Relaxed point defects in Rb2CO3 (P21/c)

Each is one defect in a periodic cell, named by the atoms that it adds and removes. Nearby atoms may have rearranged, and its site needn't be the most stable one. Unless it was free, the lattice is the bulk crystal's, which may come from another functional.

One interstitial C atom (C13O36Rb24, charge +2), loosely relaxed in r2SCAN:
73
Lattice="0 -10.0421 0 -6.8623 0 7.3908 -10.737 0 -7.225" pbc="T T T"
O -11.52 -6.348 -6.077
O -9.565 -9.659 -5.936
O -8.412 -1.517 -5.654
C -9.493 -0.823 -5.458
Rb -9.546 -4.201 -5.375
O -12.417 -4.649 -4.9
O -10.491 -1.335 -4.809
Rb -9.833 -7.758 -3.865
Rb -6.806 -2.272 -3.452
Rb -12.755 -2.139 -3.418
O -9.88 -5.125 -2.487
O -11.993 -8.749 -2.399
O -6.122 -8.608 -2.304
Rb -7 -5.891 -2.335
Rb -13.011 -5.837 -2.242
O -4.169 -5.422 -2.204
O -3.067 -3.488 -1.983
O -14.77 -3.553 -1.938
C -7.176 -9.13 -1.763
C -4.149 -4.185 -1.806
C -12.954 -9.209 -1.657
C -10.123 -4.242 -1.667
O -8.216 -8.401 -1.495
Rb -4.148 -0.793 -1.502
O -7.194 -0.355 -1.485
O -13.978 -8.466 -1.373
O -11.076 -3.5 -1.444
O -5.204 -3.65 -1.277
Rb -15.859 -0.826 -1.269
Rb -10.024 -0.734 -1.289
O -12.886 -0.368 -1.171
O -8.977 -3.972 -0.693
Rb -10.549 -7.516 -0.182
Rb -4.464 -7.374 -0.167
Rb -16.159 -7.322 -0.106
C -8.856 -5.015 0.111
Rb -1.428 -2.683 0.231
Rb -13.197 -2.719 0.324
Rb -6.848 -2.185 0.413
O -7.884 -4.755 0.975
O -4.839 -9.704 1.313
Rb -1.722 -9.231 1.359
O -12.444 -6.276 1.376
O -10.432 -9.684 1.524
O -3.617 -1.532 1.513
Rb -13.456 -9.229 1.569
O -6.463 -6.376 1.656
C -7.607 -5.96 1.839
C -1.758 -5.855 1.845
O -9.327 -1.57 1.848
C -4.622 -0.805 1.886
Rb -7.626 -9.185 1.986
C -13.497 -5.816 1.972
C -10.419 -0.869 1.957
O -14.546 -6.559 2.139
O -2.818 -6.568 2.087
Rb -4.513 -4.199 2.293
O -13.504 -4.601 2.44
Rb -10.666 -4.138 2.539
O -11.488 -1.383 2.474
O -8.543 -6.29 2.567
O -5.44 -1.238 2.801
Rb -4.815 -7.899 3.579
Rb -10.863 -7.727 3.575
Rb -7.695 -2.423 4.058
O -5.272 -5.379 4.875
O -7.112 -8.71 4.955
Rb -8.126 -5.911 5.543
C -5.127 -4.227 5.466
C -8.12 -9.247 5.566
O -9.202 -8.559 5.78
O -8.057 -0.432 5.986
O -6.079 -3.754 6.211

One interstitial C atom (C13O36Rb24, charge +1, atomic moments summing to 0.6 μB), loosely relaxed in r2SCAN:
73
Lattice="0 -10.0421 0 -6.8623 0 7.3908 -10.737 0 -7.225" pbc="T T T"
O -11.532 -6.323 -6.101
O -9.551 -9.649 -5.933
O -8.407 -1.514 -5.653
C -9.492 -0.822 -5.476
Rb -9.568 -4.195 -5.283
O -12.453 -4.629 -4.935
O -10.509 -1.345 -4.868
Rb -9.862 -7.724 -3.839
Rb -6.806 -2.313 -3.424
Rb -12.738 -2.126 -3.419
O -12.045 -8.8 -2.47
O -9.968 -5.154 -2.468
O -6.113 -8.613 -2.309
Rb -7.079 -5.85 -2.206
Rb -12.953 -5.795 -2.247
O -4.155 -5.411 -2.196
O -3.023 -3.491 -2.014
O -14.758 -3.512 -1.933
C -7.168 -9.159 -1.791
C -4.116 -4.168 -1.824
C -12.969 -9.219 -1.661
C -10.083 -4.209 -1.652
O -8.243 -8.468 -1.581
O -11.063 -3.436 -1.516
Rb -4.152 -0.791 -1.51
O -7.15 -0.376 -1.468
O -13.962 -8.447 -1.344
O -5.157 -3.607 -1.299
Rb -15.853 -0.821 -1.256
Rb -10.017 -0.772 -1.233
O -12.898 -0.367 -1.147
O -8.999 -3.968 -0.784
Rb -10.573 -7.51 -0.21
Rb -4.489 -7.346 -0.169
Rb -16.151 -7.302 -0.083
C -8.97 -5.127 0.125
Rb -1.43 -2.703 0.214
Rb -13.143 -2.74 0.331
Rb -6.931 -2.284 0.394
O -7.854 -4.806 1.016
O -4.802 -9.687 1.318
Rb -1.723 -9.226 1.367
O -12.485 -6.339 1.433
O -10.467 -9.665 1.541
O -3.618 -1.54 1.497
Rb -13.453 -9.22 1.611
O -6.404 -6.357 1.729
C -7.58 -5.918 1.817
C -1.773 -5.841 1.824
Rb -7.615 -9.129 1.892
O -9.327 -1.52 1.895
C -4.621 -0.806 1.864
C -13.529 -5.842 2.012
C -10.434 -0.845 1.987
O -2.817 -6.571 2.083
O -14.599 -6.555 2.178
Rb -4.552 -4.199 2.294
O -8.506 -6.357 2.541
O -13.512 -4.619 2.455
Rb -10.595 -4.18 2.464
O -11.499 -1.378 2.496
O -5.461 -1.244 2.753
Rb -4.815 -7.882 3.585
Rb -10.842 -7.682 3.569
Rb -7.69 -2.415 4.023
O -5.214 -5.378 4.932
O -7.088 -8.721 4.982
Rb -8.1 -5.918 5.452
C -5.1 -4.207 5.487
C -8.105 -9.25 5.583
O -9.181 -8.554 5.799
O -8.054 -0.439 5.996
O -6.068 -3.734 6.21

O in place of one Rb atom (C12O37Rb23, charge -3), loosely relaxed in r2SCAN:
72
Lattice="0 -10.0421 0 -6.8623 0 7.3908 -10.737 0 -7.225" pbc="T T T"
O -9.656 -0.519 -6.375
C -9.465 -1.191 -5.287
O -8.304 -1.684 -5.006
Rb -9.497 -4.688 -4.879
O -12.456 -4.519 -4.885
Rb -11.277 -8.573 -4.82
O -8.898 -7.411 -4.771
O -10.47 -1.385 -4.486
Rb -6.553 -2.677 -3.171
Rb -12.671 -2.278 -3.239
Rb -7.552 -6.404 -2.677
O -4.236 -5.365 -2.27
O -5.962 -8.827 -2.08
O -12.02 -8.694 -2.087
O -14.859 -3.439 -2.083
O -3.107 -3.446 -2.057
Rb -12.996 -5.835 -2.039
O -10.19 -5.35 -1.948
O -8.905 -3.526 -1.808
C -4.085 -4.22 -1.687
C -13.069 -9.224 -1.553
C -10.038 -4.124 -1.581
Rb -9.922 -0.782 -1.513
C -6.946 -9.385 -1.447
O -14.162 -8.534 -1.425
O -6.943 -0.627 -1.25
Rb -4.068 -0.822 -1.212
O -13.043 -0.412 -1.145
O -7.925 -8.68 -0.989
O -11.014 -3.485 -1.001
O -4.904 -3.835 -0.76
Rb -10.285 -7.479 -0.199
Rb -4.39 -7.266 -0.111
Rb -16.253 -7.214 -0.009
Rb -7.298 -2.822 0.331
Rb -1.212 -2.459 0.327
Rb -13.405 -2.645 0.401
O -14.207 -5.356 0.497
O -1.216 -5.95 0.677
O -12.431 -6.49 1.273
O -4.766 -9.664 1.408
C -13.345 -5.577 1.424
O -10.619 -9.699 1.551
O -6.567 -6.485 1.596
Rb -13.857 -9.154 1.741
C -1.899 -5.651 1.729
O -9.445 -1.563 1.678
O -3.566 -1.493 1.708
Rb -7.655 -9.258 1.792
C -10.545 -0.898 1.91
C -4.654 -0.818 1.886
C -7.641 -5.927 2.039
O -8.749 -6.594 2.152
O -2.788 -6.477 2.196
Rb -10.544 -4.252 2.218
Rb -4.65 -4.181 2.239
O -7.62 -4.678 2.404
O -13.328 -4.816 2.485
O -11.541 -1.479 2.493
O -5.655 -1.354 2.534
Rb -11.056 -7.681 3.506
Rb -4.852 -7.74 3.518
Rb -7.867 -2.393 3.901
O -7.136 -8.6 4.862
O -5.263 -5.35 4.91
Rb -8.135 -5.816 5.188
C -8.182 -9.163 5.391
C -5.193 -4.137 5.358
O -9.273 -8.489 5.563
Rb -5.217 -0.777 5.566
O -8.132 -0.369 5.732
O -6.202 -3.604 5.972

O in place of one Rb atom (C12O37Rb23, charge -2, atomic moments summing to 0.8 μB), loosely relaxed in r2SCAN:
72
Lattice="0 -10.0421 0 -6.8623 0 7.3908 -10.737 0 -7.225" pbc="T T T"
O -9.659 -0.167 -6.331
C -9.491 -1.035 -5.386
O -8.37 -1.672 -5.295
O -12.473 -4.477 -4.908
Rb -9.498 -4.502 -4.911
Rb -11.32 -8.489 -4.77
O -8.699 -7.325 -4.694
O -10.443 -1.289 -4.538
Rb -12.666 -2.241 -3.287
Rb -6.666 -2.506 -3.246
Rb -7.301 -6.16 -2.442
O -6.024 -8.841 -2.167
O -4.222 -5.422 -2.245
O -11.999 -8.754 -2.087
O -10.169 -5.403 -2.128
O -14.839 -3.479 -2.064
Rb -13.032 -5.85 -1.997
O -3.122 -3.488 -1.996
O -8.921 -3.563 -1.87
C -10.044 -4.197 -1.686
C -4.14 -4.245 -1.709
C -7.025 -9.355 -1.521
C -13.056 -9.265 -1.547
O -14.147 -8.57 -1.446
Rb -9.987 -0.829 -1.392
O -8.038 -8.633 -1.178
Rb -4.1 -0.835 -1.216
O -7.004 -0.571 -1.191
O -11.032 -3.612 -1.076
O -13.033 -0.439 -1.094
O -5.065 -3.82 -0.909
Rb -10.298 -7.417 -0.198
Rb -16.296 -7.346 -0.065
Rb -4.351 -7.315 -0.092
Rb -7.335 -2.839 0.337
Rb -1.238 -2.432 0.315
Rb -13.344 -2.797 0.353
O -14.281 -5.558 0.646
O -1.071 -6.002 0.809
O -4.758 -9.675 1.418
O -12.38 -6.479 1.438
O -10.62 -9.707 1.466
O -6.578 -6.461 1.492
C -13.354 -5.628 1.538
Rb -13.654 -9.237 1.639
Rb -7.645 -9.273 1.666
O -9.476 -1.58 1.685
O -3.593 -1.53 1.687
C -1.852 -5.647 1.773
C -10.566 -0.893 1.876
C -4.662 -0.833 1.892
C -7.636 -5.932 2.011
O -8.737 -6.61 2.129
O -2.763 -6.461 2.22
Rb -4.671 -4.185 2.248
O -7.608 -4.704 2.44
Rb -10.547 -4.257 2.361
O -13.349 -4.781 2.534
O -11.584 -1.436 2.463
O -5.659 -1.346 2.561
Rb -4.901 -7.74 3.501
Rb -10.939 -7.764 3.551
Rb -7.863 -2.398 3.918
O -7.128 -8.612 4.904
O -5.263 -5.386 4.982
Rb -8.132 -5.817 5.247
C -8.168 -9.179 5.44
C -5.179 -4.163 5.405
Rb -5.22 -0.814 5.61
O -9.243 -8.492 5.662
O -8.133 -0.395 5.742
O -6.173 -3.611 6.027

O in place of one C atom (C11O37Rb24, charge -2), loosely relaxed in r2SCAN:
72
Lattice="0 -10.0421 0 -6.8623 0 7.3908 -10.737 0 -7.225" pbc="T T T"
O -11.56 -6.279 -6.075
O -9.553 -9.595 -6.004
O -8.494 -1.501 -5.691
C -9.546 -0.766 -5.527
O -7.75 -6.529 -5.101
O -12.496 -4.608 -4.893
O -10.589 -1.222 -4.913
Rb -9.505 -3.968 -4.184
Rb -9.794 -7.866 -3.742
Rb -6.444 -1.99 -3.532
Rb -12.675 -2.205 -3.329
O -12.23 -8.901 -2.621
O -6.177 -8.888 -2.582
O -4.153 -5.327 -2.357
Rb -13.013 -5.879 -2.204
O -10.237 -5.778 -2.168
O -14.906 -3.46 -2.098
Rb -7.268 -5.638 -2.05
O -8.071 -3.142 -2.003
C -13.076 -9.289 -1.723
C -7.053 -9.245 -1.685
C -3.933 -4.217 -1.725
O -2.376 -8.494 -1.568
O -8.145 -8.563 -1.523
O -11.371 -3.763 -1.484
O -14.073 -8.517 -1.384
Rb -9.821 -1.309 -1.351
Rb -15.92 -0.788 -1.311
Rb -4.093 -0.82 -1.205
O -12.95 -0.402 -1.149
O -10.603 -4.921 -1.034
O -6.829 -0.239 -0.949
O -4.541 -3.966 -0.612
Rb -4.548 -7.203 -0.221
Rb -10.437 -7.577 -0.104
Rb -16.159 -7.161 0.017
Rb -13.396 -2.901 0.256
Rb -1.396 -2.793 0.253
Rb -7.031 -2.728 0.272
O -4.6 -9.552 1.375
O -12.534 -6.461 1.429
Rb -13.448 -9.267 1.54
Rb -1.707 -9.131 1.465
O -6.551 -6.388 1.471
Rb -7.546 -9.19 1.578
O -3.562 -1.476 1.644
O -10.418 -9.645 1.744
O -9.269 -1.523 1.662
C -10.406 -0.9 1.732
C -1.812 -5.801 1.835
O -11.513 -1.557 1.769
Rb -10.498 -4.262 1.941
O -2.879 -6.523 2.037
C -7.608 -5.871 2.014
C -4.532 -0.671 1.954
O -8.692 -6.575 2.137
C -13.512 -5.876 2.061
Rb -4.631 -4.17 2.264
O -13.389 -4.655 2.462
O -7.583 -4.653 2.458
O -5.425 -1.014 2.824
Rb -4.923 -7.799 3.55
Rb -10.911 -7.644 3.568
Rb -7.752 -2.241 3.902
O -5.239 -5.422 5.001
O -7.115 -8.628 5.085
Rb -8.121 -5.826 5.152
O -9.924 -3.369 5.196
C -5.219 -4.177 5.371
C -8.142 -9.172 5.655
O -6.245 -3.656 5.963
O -8.083 -0.357 6.078

O in place of one C atom (C11O37Rb24, charge -1, atomic moments summing to 0.8 μB), loosely relaxed in r2SCAN:
72
Lattice="0 -10.0421 0 -6.8623 0 7.3908 -10.737 0 -7.225" pbc="T T T"
O -9.531 -9.607 -5.94
O -11.468 -6.319 -5.913
O -8.45 -1.497 -5.589
C -9.523 -0.778 -5.469
O -7.722 -6.548 -5.073
O -12.499 -4.588 -4.913
O -10.584 -1.261 -4.905
Rb -9.569 -4.089 -4.491
Rb -9.818 -7.79 -3.735
Rb -6.5 -2.174 -3.466
Rb -12.685 -2.22 -3.343
O -6.098 -8.868 -2.47
O -12.059 -8.829 -2.424
O -4.152 -5.357 -2.391
Rb -12.951 -5.828 -2.187
Rb -7.164 -5.79 -2.093
O -10.081 -5.566 -2.115
O -14.871 -3.455 -2.058
O -8.363 -3.252 -2.09
C -4.028 -4.212 -1.798
C -13.017 -9.258 -1.668
C -7.067 -9.303 -1.724
O -8.121 -8.577 -1.517
O -2.339 -8.478 -1.537
O -14.049 -8.506 -1.421
O -11.279 -3.622 -1.4
Rb -9.963 -1.043 -1.385
Rb -15.908 -0.784 -1.282
Rb -4.096 -0.82 -1.259
O -6.98 -0.428 -1.165
O -12.957 -0.398 -1.135
O -10.616 -4.83 -0.969
O -4.817 -3.891 -0.828
Rb -4.477 -7.199 -0.201
Rb -10.391 -7.464 -0.106
Rb -16.138 -7.19 0.003
Rb -1.41 -2.75 0.213
Rb -13.354 -2.832 0.316
Rb -7.173 -2.796 0.286
O -4.635 -9.577 1.336
O -6.575 -6.36 1.365
O -10.437 -9.655 1.533
Rb -7.553 -9.208 1.458
Rb -1.704 -9.159 1.464
O -12.493 -6.437 1.489
Rb -13.448 -9.248 1.565
O -9.31 -1.55 1.614
O -3.565 -1.478 1.602
C -10.42 -0.89 1.757
C -1.775 -5.813 1.885
C -4.576 -0.715 1.877
C -7.601 -5.872 1.986
O -2.846 -6.533 2.056
C -13.495 -5.875 2.093
Rb -10.496 -4.25 2.097
O -11.51 -1.492 2.098
O -8.663 -6.595 2.17
Rb -4.635 -4.171 2.26
O -7.568 -4.659 2.449
O -13.414 -4.644 2.489
O -5.518 -1.122 2.665
Rb -4.948 -7.774 3.522
Rb -10.821 -7.733 3.558
Rb -7.789 -2.248 3.912
O -5.204 -5.417 5.006
O -7.081 -8.63 5.11
Rb -8.102 -5.818 5.134
O -9.954 -3.402 5.203
C -5.186 -4.176 5.392
C -8.116 -9.169 5.669
O -6.222 -3.662 5.977
O -8.076 -0.363 6.068
